Relaxed point defects in Nb2Y3Si3 (P63/mcm)

Each is one defect in a periodic cell, named by the atoms that it adds and removes. Nearby atoms may have rearranged, and its site needn't be the most stable one. Unless it was free, the lattice is the bulk crystal's, which may come from another functional.

One interstitial He atom (HeNb4Si6Y6), relaxed in PBE with the lattice free:
17
Lattice="0.0001 -0.0001 -5.6472 -4.1174 -7.1311 -0.0001 -4.1171 7.131 0.0002" pbc="T T T"
Nb -4.158 -2.303 -5.566
Nb -4.158 2.451 -5.566
Y -5.254 -5.159 -4.233
Y -1.137 -1.824 -4.233
Y -6.084 0.074 -4.233
Si -2.537 -4.248 -4.097
Si -6.654 -2.735 -4.097
Si -3.285 0.074 -4.097
He -4.159 -7.057 -2.742
Nb -4.159 -2.303 -2.742
Nb -4.158 2.451 -2.742
Si -5.78 -4.248 -1.387
Si -1.663 -2.735 -1.387
Si -5.032 0.074 -1.387
Y -3.063 -5.159 -1.252
Y -7.18 -1.823 -1.252
Y -2.233 0.074 -1.251
